Relaxed structures from a DFT study of Cu on Ir's site at the 1/2⟨110⟩ 60° dislocation in Ir (Fm-3m)

They can include metastable forms and reference structures, such as a clean host or a free molecule. Learned potentials proposed many of the starting structures, and made any amorphous part.

The defect in the dipole's cell (CuIr629), relaxed in PBEsol with the first 423 atoms held:
630
Lattice="41.2196 0 -0.6772 1.2199 26.5685 0.7014 0 0 8.1259" pbc="T T T"
Ir 29.19 1.041 -0.292
Ir 24.336 1.26 -0.314
Ir 35.643 3.057 -0.193
Ir 30.854 3.17 -0.224
Ir 26.027 3.374 -0.24
Ir 32.51 5.323 -0.163
Ir 27.737 5.492 -0.171
Ir 22.82 5.698 -0.175
Ir 40.429 3.069 -0.131
Ir 37.247 5.254 -0.142
Ir 34.148 7.5 -0.118
Ir 38.822 7.468 -0.115
Ir 29.502 7.641 -0.119
Ir 24.94 7.872 -0.109
Ir 20.484 8.04 -0.073
Ir 26.536 10.019 -0.053
Ir 16.011 7.983 0.024
Ir 21.998 10.23 -0.01
Ir 28.119 12.183 -0.007
Ir 23.564 12.403 0.025
Ir 17.475 10.246 0.074
Ir 19.005 12.484 0.07
Ir 25.146 14.57 0.064
Ir 15.953 14.682 0.139
Ir 20.551 14.695 0.09
Ir 22.118 16.889 0.12
Ir 12.946 10.178 0.213
Ir 14.444 12.432 0.158
Ir 11.351 14.57 0.23
Ir 23.715 19.074 0.159
Ir 25.382 21.24 0.206
Ir 11.497 7.925 0.259
Ir 9.859 12.287 0.304
Ir 27.056 23.379 0.269
Ir 28.732 25.497 0.338
Ir 23.893 25.694 0.313
Ir 8.376 9.992 0.387
Ir 5.27 12.09 0.448
Ir 6.76 14.384 0.36
Ir 2.274 7.549 0.544
Ir 6.922 7.704 0.468
Ir 3.773 9.811 0.503
Ir 2.463 0.949 0.604
Ir 3.997 3.19 0.607
Ir 0.762 5.301 0.563
Ir 5.506 5.436 0.586
Ir 7.292 1.122 0.678
Ir 8.803 3.365 0.669
Ir 10.305 5.602 0.677
Ir 12.145 1.304 0.775
Ir 17.028 1.386 0.948
Ir 13.699 3.519 0.879
Ir 21.9 1.357 1.022
Ir 18.641 3.585 1.041
Ir 26.766 1.15 1.052
Ir 33.252 3.097 1.143
Ir 28.447 3.265 1.122
Ir 23.597 3.489 1.104
Ir 15.245 5.711 1.092
Ir 38.034 3.048 1.187
Ir 34.88 5.274 1.2
Ir 39.614 5.263 1.228
Ir 30.131 5.398 1.186
Ir 25.317 5.599 1.183
Ir 20.22 5.746 1.175
Ir 36.484 7.469 1.239
Ir 41.159 7.496 1.235
Ir 31.819 7.558 1.235
Ir 27.206 7.746 1.238
Ir 18.258 8.008 1.315
Ir 22.705 7.995 1.259
Ir 28.818 9.905 1.289
Ir 24.265 10.141 1.319
Ir 19.733 10.259 1.379
Ir 25.842 12.299 1.363
Ir 21.284 12.469 1.398
Ir 22.851 14.649 1.43
Ir 6.988 25.452 1.382
Ir 13.752 7.978 1.495
Ir 15.216 10.219 1.49
Ir 16.726 12.467 1.462
Ir 13.652 14.636 1.533
Ir 18.251 14.704 1.465
Ir 24.428 16.827 1.468
Ir 15.171 16.891 1.512
Ir 19.802 16.921 1.481
Ir 12.038 19.034 1.535
Ir 26.037 19 1.513
Ir 16.707 19.131 1.51
Ir 21.382 19.122 1.511
Ir 8.789 21.141 1.481
Ir 13.537 21.285 1.504
Ir 18.272 21.353 1.531
Ir 10.291 23.387 1.456
Ir 15.081 23.522 1.514
Ir 11.82 25.629 1.454
Ir 12.154 12.372 1.579
Ir 9.054 14.484 1.645
Ir 10.546 16.768 1.584
Ir 7.398 18.868 1.626
Ir 23.007 21.306 1.554
Ir 24.653 23.467 1.613
Ir 19.867 23.557 1.579
Ir 16.652 25.742 1.564
Ir 21.483 25.749 1.647
Ir 9.222 7.81 1.74
Ir 10.664 10.097 1.656
Ir 7.565 12.187 1.735
Ir 26.309 25.604 1.682
Ir 6.079 9.893 1.807
Ir 1.602 3.119 1.934
Ir 3.131 5.362 1.928
Ir 4.603 7.618 1.871
Ir 4.875 1.031 1.997
Ir 6.399 3.274 1.99
Ir 7.892 5.521 1.958
Ir 9.719 1.218 2.072
Ir 11.224 3.461 2.081
Ir 14.583 1.353 2.225
Ir 19.468 1.397 2.347
Ir 16.165 3.555 2.34
Ir 12.782 5.647 2.277
Ir 29.19 1.041 2.416
Ir 24.336 1.26 2.395
Ir 21.138 3.581 2.435
Ir 35.643 3.057 2.515
Ir 30.854 3.17 2.485
Ir 26.027 3.374 2.469
Ir 32.51 5.323 2.546
Ir 27.737 5.492 2.538
Ir 17.706 5.741 2.507
Ir 22.82 5.698 2.534
Ir 40.429 3.069 2.577
Ir 37.247 5.254 2.567
Ir 34.148 7.5 2.59
Ir 38.822 7.468 2.594
Ir 29.502 7.641 2.589
Ir 24.94 7.872 2.6
Ir 20.484 8.04 2.636
Ir 16.011 7.983 2.732
Ir 26.536 10.019 2.656
Ir 21.998 10.23 2.698
Ir 28.119 12.183 2.702
Ir 23.564 12.403 2.733
Ir 4.559 25.355 2.693
Ir 17.475 10.246 2.783
Ir 19.005 12.484 2.778
Ir 25.146 14.57 2.772
Ir 15.953 14.682 2.848
Ir 20.551 14.695 2.799
Ir 17.486 16.921 2.847
Ir 22.118 16.889 2.828
Ir 11.166 21.22 2.848
Ir 7.888 23.301 2.78
Ir 12.688 23.464 2.837
Ir 9.407 25.544 2.772
Ir 12.946 10.178 2.922
Ir 14.444 12.432 2.867
Ir 11.351 14.57 2.938
Ir 12.857 16.839 2.896
Ir 9.711 18.96 2.923
Ir 14.371 19.093 2.871
Ir 19.045 19.142 2.863
Ir 23.715 19.074 2.867
Ir 25.382 21.24 2.915
Ir 15.905 21.333 2.87
Ir 20.639 21.343 2.898
Ir 17.475 23.554 2.904
Ir 14.233 25.7 2.857
Ir 11.497 7.925 2.968
Ir 9.859 12.287 3.013
Ir 8.244 16.68 2.993
Ir 27.056 23.379 2.977
Ir 22.258 23.529 2.953
Ir 28.732 25.497 3.046
Ir 23.893 25.694 3.022
Ir 19.07 25.762 2.969
Ir 8.376 9.992 3.096
Ir 6.76 14.384 3.069
Ir 6.922 7.704 3.177
Ir 3.773 9.811 3.212
Ir 5.27 12.09 3.156
Ir 2.463 0.949 3.312
Ir 3.997 3.19 3.316
Ir 0.762 5.301 3.272
Ir 5.506 5.436 3.295
Ir 2.274 7.549 3.253
Ir 7.292 1.122 3.386
Ir 8.803 3.365 3.377
Ir 10.305 5.602 3.386
Ir 12.145 1.304 3.484
Ir 13.699 3.519 3.587
Ir 17.028 1.386 3.657
Ir 21.9 1.357 3.731
Ir 18.641 3.585 3.749
Ir 26.766 1.15 3.761
Ir 28.447 3.265 3.831
Ir 23.597 3.489 3.813
Ir 15.245 5.711 3.801
Ir 38.034 3.048 3.895
Ir 33.252 3.097 3.852
Ir 34.88 5.274 3.908
Ir 39.614 5.263 3.937
Ir 30.131 5.398 3.894
Ir 25.317 5.599 3.892
Ir 20.22 5.746 3.883
Ir 36.484 7.469 3.947
Ir 41.159 7.496 3.944
Ir 31.819 7.558 3.943
Ir 27.206 7.746 3.947
Ir 18.258 8.008 4.023
Ir 22.705 7.995 3.968
Ir 28.818 9.905 3.998
Ir 24.265 10.141 4.028
Ir 19.733 10.259 4.088
Ir 25.842 12.299 4.071
Ir 21.284 12.469 4.106
Ir 22.851 14.649 4.139
Ir 6.988 25.452 4.091
Ir 13.752 7.978 4.203
Ir 15.216 10.219 4.199
Ir 16.726 12.467 4.17
Ir 13.652 14.636 4.241
Ir 18.251 14.704 4.174
Ir 24.428 16.827 4.177
Ir 15.171 16.891 4.221
Ir 19.802 16.921 4.19
Ir 12.038 19.034 4.244
Ir 26.037 19 4.222
Ir 16.707 19.132 4.218
Ir 21.382 19.122 4.219
Ir 8.789 21.141 4.19
Ir 13.537 21.285 4.213
Ir 18.272 21.353 4.239
Ir 10.291 23.387 4.164
Ir 15.081 23.522 4.222
Ir 11.82 25.629 4.163
Ir 12.154 12.372 4.288
Ir 10.546 16.768 4.292
Ir 7.398 18.868 4.335
Ir 23.007 21.306 4.263
Ir 24.653 23.467 4.322
Ir 19.867 23.557 4.287
Ir 16.652 25.742 4.273
Ir 9.222 7.81 4.449
Ir 10.664 10.097 4.365
Ir 7.565 12.187 4.444
Ir 9.054 14.484 4.353
Ir 26.309 25.604 4.39
Ir 21.483 25.749 4.355
Ir 6.079 9.893 4.516
Ir 1.602 3.119 4.642
Ir 3.131 5.362 4.637
Ir 4.603 7.618 4.579
Ir 4.875 1.031 4.705
Ir 6.399 3.274 4.699
Ir 7.892 5.521 4.667
Ir 9.719 1.218 4.78
Ir 11.224 3.461 4.79
Ir 14.583 1.353 4.933
Ir 16.165 3.555 5.048
Ir 12.782 5.647 4.985
Ir 29.19 1.041 5.125
Ir 24.336 1.26 5.103
Ir 19.468 1.397 5.056
Ir 21.138 3.581 5.144
Ir 35.643 3.057 5.224
Ir 30.854 3.17 5.194
Ir 26.027 3.374 5.178
Ir 27.737 5.492 5.246
Ir 17.706 5.741 5.216
Ir 22.82 5.698 5.243
Ir 40.429 3.069 5.286
Ir 32.51 5.323 5.254
Ir 37.247 5.254 5.275
Ir 34.148 7.5 5.299
Ir 38.822 7.468 5.302
Ir 29.502 7.641 5.298
Ir 24.94 7.872 5.308
Ir 20.484 8.04 5.344
Ir 16.011 7.983 5.441
Ir 26.536 10.019 5.365
Ir 21.998 10.23 5.407
Ir 28.119 12.183 5.411
Ir 23.564 12.403 5.442
Ir 4.559 25.355 5.402
Ir 17.475 10.246 5.492
Ir 19.005 12.484 5.487
Ir 25.146 14.57 5.481
Ir 20.551 14.695 5.508
Ir 22.118 16.889 5.537
Ir 7.888 23.301 5.489
Ir 12.688 23.464 5.546
Ir 9.407 25.544 5.481
Ir 12.946 10.178 5.63
Ir 14.444 12.432 5.576
Ir 11.351 14.57 5.647
Ir 15.953 14.682 5.556
Ir 12.857 16.839 5.605
Ir 17.486 16.921 5.556
Ir 9.711 18.96 5.631
Ir 14.371 19.093 5.58
Ir 19.045 19.142 5.572
Ir 23.715 19.074 5.576
Ir 11.166 21.22 5.557
Ir 25.382 21.24 5.623
Ir 15.905 21.333 5.579
Ir 20.639 21.343 5.607
Ir 17.475 23.554 5.613
Ir 14.233 25.7 5.565
Ir 11.497 7.925 5.676
Ir 9.859 12.287 5.722
Ir 8.244 16.68 5.702
Ir 27.056 23.379 5.686
Ir 22.258 23.529 5.662
Ir 23.893 25.694 5.73
Ir 19.07 25.762 5.678
Ir 8.376 9.992 5.804
Ir 6.76 14.384 5.778
Ir 28.732 25.497 5.755
Ir 6.922 7.704 5.885
Ir 3.773 9.811 5.921
Ir 5.27 12.09 5.865
Ir 2.463 0.949 6.021
Ir 3.997 3.19 6.024
Ir 0.762 5.301 5.981
Ir 5.506 5.436 6.003
Ir 2.274 7.549 5.961
Ir 7.292 1.122 6.095
Ir 8.803 3.365 6.086
Ir 10.305 5.602 6.094
Ir 12.145 1.304 6.192
Ir 13.699 3.519 6.296
Ir 17.028 1.386 6.366
Ir 21.9 1.357 6.439
Ir 26.766 1.15 6.47
Ir 28.447 3.265 6.539
Ir 23.597 3.489 6.521
Ir 18.641 3.585 6.458
Ir 15.245 5.711 6.509
Ir 38.034 3.048 6.604
Ir 33.252 3.097 6.561
Ir 34.88 5.274 6.617
Ir 39.614 5.263 6.645
Ir 30.131 5.398 6.603
Ir 25.317 5.599 6.6
Ir 20.22 5.746 6.592
Ir 36.484 7.469 6.656
Ir 41.159 7.496 6.652
Ir 31.819 7.558 6.652
Ir 27.206 7.746 6.655
Ir 18.258 8.008 6.732
Ir 22.705 7.995 6.677
Ir 28.818 9.905 6.707
Ir 24.265 10.141 6.737
Ir 19.733 10.259 6.796
Ir 25.842 12.299 6.78
Ir 21.284 12.469 6.815
Ir 22.851 14.649 6.848
Ir 6.988 25.452 6.799
Ir 13.752 7.978 6.912
Ir 15.216 10.219 6.908
Ir 16.726 12.467 6.879
Ir 18.251 14.704 6.882
Ir 24.428 16.827 6.886
Ir 15.171 16.891 6.929
Ir 19.802 16.921 6.899
Ir 26.037 19 6.931
Ir 16.707 19.132 6.927
Ir 21.382 19.122 6.928
Ir 8.789 21.141 6.899
Ir 13.537 21.285 6.922
Ir 18.272 21.353 6.948
Ir 10.291 23.387 6.873
Ir 15.081 23.522 6.931
Ir 11.82 25.629 6.871
Ir 12.154 12.372 6.997
Ir 13.652 14.636 6.95
Ir 10.546 16.768 7.001
Ir 7.398 18.868 7.043
Ir 12.038 19.034 6.952
Ir 23.007 21.306 6.971
Ir 24.653 23.467 7.03
Ir 19.867 23.557 6.996
Ir 16.652 25.742 6.982
Ir 10.664 10.097 7.074
Ir 9.054 14.484 7.062
Ir 26.309 25.604 7.099
Ir 21.483 25.749 7.064
Ir 9.222 7.81 7.158
Ir 6.079 9.893 7.224
Ir 7.565 12.187 7.153
Ir 3.131 5.362 7.346
Ir 4.603 7.618 7.288
Ir 4.875 1.031 7.414
Ir 1.602 3.119 7.351
Ir 6.399 3.274 7.407
Ir 7.892 5.521 7.376
Ir 9.719 1.218 7.489
Ir 11.224 3.461 7.498
Ir 14.583 1.353 7.642
Ir 12.782 5.647 7.694
Ir 19.468 1.397 7.765
Ir 16.165 3.555 7.757
Ir 21.138 3.581 7.852
Ir 17.706 5.741 7.925
Ir 4.559 25.355 8.11
Ir 7.888 23.301 8.198
Ir 9.407 25.544 8.19
Ir 12.857 16.839 8.313
Ir 17.486 16.921 8.265
Ir 9.711 18.96 8.34
Ir 14.371 19.093 8.289
Ir 19.045 19.142 8.28
Ir 11.166 21.22 8.266
Ir 15.905 21.333 8.287
Ir 20.639 21.343 8.316
Ir 12.688 23.464 8.254
Ir 17.475 23.554 8.321
Ir 14.233 25.7 8.274
Ir 8.244 16.68 8.411
Ir 22.258 23.529 8.371
Ir 19.07 25.762 8.387
Ir 34.021 0.872 -0.26
Ir 38.846 0.853 -0.191
Ir 35.734 9.691 -0.086
Ir 40.367 9.7 -0.111
Ir 31.113 9.81 -0.073
Ir 37.291 11.902 -0.065
Ir 38.824 14.13 -0.056
Ir 40.324 16.387 -0.077
Ir 41.79 18.631 -0.055
Ir 32.695 11.992 -0.032
Ir 34.268 14.153 0.002
Ir 29.712 14.356 0.037
Ir 35.829 16.322 0.026
Ir 31.299 16.518 0.081
Ir 26.73 16.742 0.108
Cu 37.317 18.579 0.097
Ir 32.894 18.66 0.137
Ir 28.347 18.904 0.157
Ir 35.216 20.862 0.219
Ir 30.176 21.05 0.211
Ir 40.217 20.874 0.266
Ir 36.828 22.998 0.339
Ir 31.898 23.161 0.285
Ir 3.661 16.478 0.443
Ir 38.455 25.211 0.428
Ir 33.595 25.281 0.365
Ir 2.171 14.212 0.514
Ir 41.776 23.067 0.463
Ir 0.67 11.953 0.551
Ir 36.43 0.845 1.12
Ir 31.609 0.943 1.074
Ir 33.419 9.737 1.275
Ir 38.051 9.681 1.259
Ir 34.99 11.918 1.309
Ir 39.591 11.909 1.262
Ir 30.402 12.075 1.334
Ir 36.548 14.117 1.333
Ir 41.103 14.161 1.251
Ir 38.072 16.348 1.331
Ir 2.131 25.275 1.275
Ir 31.989 14.244 1.375
Ir 27.432 14.468 1.406
Ir 33.568 16.409 1.411
Ir 39.509 18.615 1.373
Ir 3.977 20.983 1.358
Ir 5.482 23.21 1.392
Ir 29.02 16.635 1.452
Ir 35.13 18.57 1.468
Ir 30.631 18.788 1.504
Ir 32.628 20.941 1.568
Ir 37.772 20.854 1.594
Ir 27.769 21.152 1.564
Ir 29.471 23.274 1.631
Ir 5.948 16.579 1.71
Ir 34.342 23.049 1.658
Ir 39.316 23.042 1.739
Ir 36.026 25.216 1.747
Ir 31.159 25.387 1.703
Ir 4.465 14.288 1.793
Ir 2.833 18.653 1.848
Ir 40.905 25.238 1.843
Ir 0.048 0.884 1.905
Ir 1.461 9.747 1.895
Ir 2.971 12.012 1.859
Ir 1.379 16.411 1.882
Ir 34.02 0.872 2.449
Ir 1.476 20.936 2.423
Ir 38.847 0.853 2.518
Ir 35.734 9.692 2.623
Ir 40.367 9.703 2.599
Ir 31.113 9.811 2.636
Ir 37.291 11.893 2.643
Ir 38.825 14.131 2.649
Ir 40.332 16.383 2.631
Ir 41.787 18.625 2.633
Ir 32.692 11.984 2.677
Ir 34.267 14.156 2.709
Ir 29.712 14.354 2.745
Ir 35.83 16.354 2.73
Ir 3.047 23.113 2.673
Ir 31.296 16.513 2.789
Ir 26.731 16.742 2.817
Ir 32.886 18.648 2.83
Ir 37.307 18.584 2.834
Ir 6.395 21.055 2.812
Ir 28.351 18.905 2.866
Ir 35.21 20.868 2.927
Ir 30.171 21.049 2.92
Ir 40.227 20.881 2.976
Ir 36.827 23.008 3.049
Ir 31.897 23.16 2.994
Ir 5.101 18.756 3.076
Ir 38.46 25.212 3.135
Ir 33.593 25.282 3.074
Ir 2.171 14.214 3.222
Ir 3.66 16.479 3.151
Ir 41.776 23.071 3.172
Ir 0.67 11.953 3.26
Ir 36.43 0.845 3.829
Ir 31.608 0.942 3.784
Ir 33.42 9.737 3.984
Ir 38.052 9.679 3.967
Ir 34.991 11.923 4.016
Ir 39.587 11.926 3.971
Ir 30.401 12.074 4.043
Ir 36.546 14.117 4.041
Ir 41.105 14.162 3.96
Ir 38.087 16.345 4.042
Ir 2.131 25.276 3.983
Ir 31.988 14.242 4.084
Ir 27.434 14.469 4.114
Ir 33.562 16.404 4.123
Ir 39.552 18.616 4.096
Ir 3.971 20.98 4.066
Ir 5.48 23.209 4.101
Ir 29.021 16.638 4.16
Ir 35.088 18.572 4.188
Ir 30.655 18.792 4.216
Ir 32.633 20.937 4.274
Ir 37.767 20.857 4.315
Ir 27.769 21.152 4.273
Ir 29.47 23.275 4.339
Ir 5.947 16.58 4.418
Ir 39.316 23.041 4.448
Ir 34.336 23.051 4.365
Ir 31.158 25.387 4.412
Ir 4.465 14.289 4.501
Ir 36.027 25.211 4.456
Ir 0.048 0.885 4.614
Ir 1.461 9.749 4.603
Ir 2.971 12.012 4.568
Ir 1.381 16.411 4.59
Ir 2.813 18.655 4.562
Ir 40.906 25.24 4.554
Ir 1.469 20.937 5.13
Ir 34.02 0.873 5.158
Ir 38.848 0.853 5.227
Ir 35.734 9.692 5.332
Ir 40.366 9.702 5.305
Ir 31.114 9.811 5.345
Ir 40.338 16.381 5.34
Ir 37.291 11.895 5.352
Ir 32.692 11.984 5.384
Ir 38.826 14.126 5.359
Ir 34.266 14.155 5.42
Ir 41.791 18.632 5.371
Ir 3.044 23.111 5.382
Ir 29.712 14.355 5.454
Ir 35.828 16.352 5.451
Ir 31.296 16.516 5.501
Ir 26.731 16.742 5.524
Ir 37.319 18.552 5.469
Ir 6.395 21.055 5.52
Ir 32.891 18.657 5.58
Ir 28.35 18.904 5.574
Ir 35.204 20.871 5.637
Ir 30.176 21.049 5.628
Ir 40.213 20.878 5.686
Ir 31.898 23.161 5.701
Ir 5.099 18.758 5.783
Ir 36.831 23.01 5.76
Ir 38.458 25.211 5.844
Ir 33.594 25.282 5.781
Ir 2.17 14.213 5.932
Ir 3.66 16.479 5.859
Ir 41.769 23.068 5.88
Ir 0.67 11.953 5.968
Ir 36.431 0.845 6.537
Ir 31.608 0.943 6.493
Ir 33.419 9.737 6.693
Ir 38.051 9.682 6.676
Ir 34.992 11.92 6.724
Ir 39.591 11.91 6.682
Ir 36.548 14.119 6.748
Ir 41.102 14.161 6.671
Ir 38.082 16.347 6.75
Ir 2.128 25.274 6.692
Ir 30.402 12.076 6.752
Ir 31.989 14.245 6.792
Ir 27.433 14.468 6.823
Ir 33.568 16.408 6.833
Ir 39.518 18.623 6.83
Ir 3.977 20.984 6.776
Ir 5.482 23.21 6.809
Ir 29.02 16.636 6.869
Ir 35.148 18.568 6.908
Ir 30.63 18.788 6.925
Ir 37.725 20.833 7.03
Ir 32.632 20.943 6.984
Ir 27.77 21.152 6.981
Ir 29.47 23.274 7.048
Ir 5.947 16.579 7.126
Ir 34.342 23.052 7.075
Ir 31.159 25.387 7.12
Ir 4.465 14.288 7.209
Ir 39.299 23.033 7.156
Ir 36.026 25.217 7.165
Ir 0.045 0.882 7.323
Ir 1.461 9.748 7.311
Ir 2.971 12.012 7.276
Ir 1.381 16.411 7.301
Ir 2.833 18.654 7.267
Ir 40.896 25.232 7.262
Ir 1.47 20.935 7.836
Ir 3.046 23.111 8.091
Ir 6.396 21.055 8.229
Ir 5.101 18.757 8.494
